Relaxed structures from a DFT study of CHNH adsorbed on Ru(10-11)

They can include metastable forms and reference structures, such as a clean host or a free molecule. Learned potentials proposed many of the starting structures, and made any amorphous part.

A slab (CH2NRu56), relaxed in rev-vdW-DF2 with the first 28 atoms held:
60
Lattice="9.7555 0 0 -4.8777 9.4871 0 0 0 22.5" pbc="T T F"
Ru 3.493 0 6
Ru 8.371 1.355 6
Ru 3.493 2.711 6
Ru -1.385 4.066 6
Ru 3.493 5.421 6
Ru -1.385 6.777 6
Ru 3.493 8.132 6
Ru 0.866 0 6.343
Ru 5.743 1.355 6.343
Ru 0.866 2.711 6.343
Ru 5.744 4.066 6.343
Ru 0.866 5.421 6.343
Ru 5.744 6.777 6.343
Ru 0.866 8.132 6.343
Ru 7.241 0 8.058
Ru 2.363 1.355 8.058
Ru 7.241 2.711 8.058
Ru 2.363 4.066 8.058
Ru -2.515 5.421 8.058
Ru 2.363 6.777 8.058
Ru -2.515 8.132 8.058
Ru 4.614 0 8.401
Ru -0.264 1.355 8.401
Ru 4.614 2.711 8.401
Ru -0.264 4.066 8.401
Ru 4.614 5.421 8.401
Ru -0.264 6.777 8.401
Ru 4.614 8.132 8.401
Ru 1.222 0.003 10.148
Ru 1.24 2.711 10.12
Ru 1.236 8.147 10.119
Ru 6.102 1.367 10.151
Ru 6.114 4.074 10.162
Ru 1.227 5.427 10.17
Ru 6.115 6.781 10.165
Ru 8.356 0.015 10.48
Ru 3.479 1.351 10.483
Ru -1.395 2.728 10.49
Ru 3.471 4.067 10.469
Ru -1.396 5.425 10.497
Ru 3.472 6.787 10.47
Ru -1.395 8.124 10.492
Ru 5.008 0.011 12.14
Ru 0.134 1.363 12.138
Ru 5.008 2.713 12.139
Ru 4.99 5.427 12.123
Ru 4.999 8.14 12.139
Ru 0.13 4.099 12.221
Ru 0.133 6.757 12.222
Ru 2.337 0.012 12.422
Ru 7.219 1.349 12.429
Ru 2.334 2.726 12.414
Ru 2.417 5.425 12.437
Ru 2.33 8.132 12.415
Ru 7.213 3.992 12.503
Ru -2.542 6.871 12.51
C -0.504 5.427 13.729
N -1.907 5.427 13.851
H 0.035 5.43 14.689
H -2.301 5.431 14.799

A slab (CH2NRu56), relaxed in rev-vdW-DF2 with the first 28 atoms held:
60
Lattice="9.7555 0 0 -4.8777 9.4871 0 0 0 22.5" pbc="T T F"
Ru 3.493 0 6
Ru 8.371 1.355 6
Ru 3.493 2.711 6
Ru -1.385 4.066 6
Ru 3.493 5.421 6
Ru -1.385 6.777 6
Ru 3.493 8.132 6
Ru 0.866 0 6.343
Ru 5.743 1.355 6.343
Ru 0.866 2.711 6.343
Ru 5.744 4.066 6.343
Ru 0.866 5.421 6.343
Ru 5.744 6.777 6.343
Ru 0.866 8.132 6.343
Ru 7.241 0 8.058
Ru 2.363 1.355 8.058
Ru 7.241 2.711 8.058
Ru 2.363 4.066 8.058
Ru -2.515 5.421 8.058
Ru 2.363 6.777 8.058
Ru -2.515 8.132 8.058
Ru 4.614 0 8.401
Ru -0.264 1.355 8.401
Ru 4.614 2.711 8.401
Ru -0.264 4.066 8.401
Ru 4.614 5.421 8.401
Ru -0.264 6.777 8.401
Ru 4.614 8.132 8.401
Ru 1.215 0 10.105
Ru 6.104 1.366 10.145
Ru 1.239 5.421 10.122
Ru 6.088 6.796 10.122
Ru 1.221 2.711 10.151
Ru 6.099 4.082 10.156
Ru 1.232 8.139 10.164
Ru 8.347 0.011 10.479
Ru 3.48 1.349 10.501
Ru 8.345 2.719 10.478
Ru 3.478 4.064 10.487
Ru -1.395 5.447 10.499
Ru 3.472 6.783 10.478
Ru -1.402 8.132 10.494
Ru 0.151 1.362 12.14
Ru 5.014 2.738 12.146
Ru 0.131 4.057 12.139
Ru 5.019 5.439 12.145
Ru 5.032 8.139 12.134
Ru 5.003 0.008 12.197
Ru 0.13 6.798 12.22
Ru 7.23 1.368 12.421
Ru 2.341 2.738 12.428
Ru 7.222 4.058 12.428
Ru 2.327 5.429 12.414
Ru 2.402 8.144 12.436
Ru 2.317 0.031 12.518
Ru -2.513 6.747 12.517
C -1.054 7.538 13.79
N -1.044 8.942 13.826
H -0.947 9.396 14.741
H -0.962 7.042 14.773

A slab (CH2NRu56), relaxed in rev-vdW-DF2 with the first 28 atoms held:
60
Lattice="9.7555 0 0 -4.8777 9.4871 0 0 0 22.5" pbc="T T F"
Ru 3.493 0 6
Ru 8.371 1.355 6
Ru 3.493 2.711 6
Ru -1.385 4.066 6
Ru 3.493 5.421 6
Ru -1.385 6.777 6
Ru 3.493 8.132 6
Ru 0.866 0 6.343
Ru 5.743 1.355 6.343
Ru 0.866 2.711 6.343
Ru 5.744 4.066 6.343
Ru 0.866 5.421 6.343
Ru 5.744 6.777 6.343
Ru 0.866 8.132 6.343
Ru 7.241 0 8.058
Ru 2.363 1.355 8.058
Ru 7.241 2.711 8.058
Ru 2.363 4.066 8.058
Ru -2.515 5.421 8.058
Ru 2.363 6.777 8.058
Ru -2.515 8.132 8.058
Ru 4.614 0 8.401
Ru -0.264 1.355 8.401
Ru 4.614 2.711 8.401
Ru -0.264 4.066 8.401
Ru 4.614 5.421 8.401
Ru -0.264 6.777 8.401
Ru 4.614 8.132 8.401
Ru 6.107 1.353 10.145
Ru 1.227 2.72 10.139
Ru 6.11 6.783 10.138
Ru 1.228 8.147 10.144
Ru 1.227 0.005 10.167
Ru 6.094 4.071 10.153
Ru 1.218 5.431 10.156
Ru 8.351 0.004 10.496
Ru 3.469 1.366 10.473
Ru 8.356 2.701 10.492
Ru 3.473 4.076 10.484
Ru -1.404 5.42 10.485
Ru 3.48 6.796 10.49
Ru -1.408 8.132 10.471
Ru 5 0.005 12.118
Ru 5.004 2.715 12.139
Ru 0.134 4.071 12.141
Ru 5.012 5.433 12.139
Ru 0.135 6.782 12.139
Ru 0.144 1.349 12.213
Ru 5.02 8.149 12.213
Ru 2.428 0.005 12.437
Ru 2.35 2.72 12.425
Ru 7.215 4.074 12.425
Ru 2.34 5.422 12.431
Ru -2.523 6.781 12.424
Ru 7.221 1.426 12.5
Ru 2.345 8.079 12.499
N 9.39 0.004 13.747
C 7.989 0.008 13.809
H 0.14 0.003 14.638
H 7.551 0.014 14.824
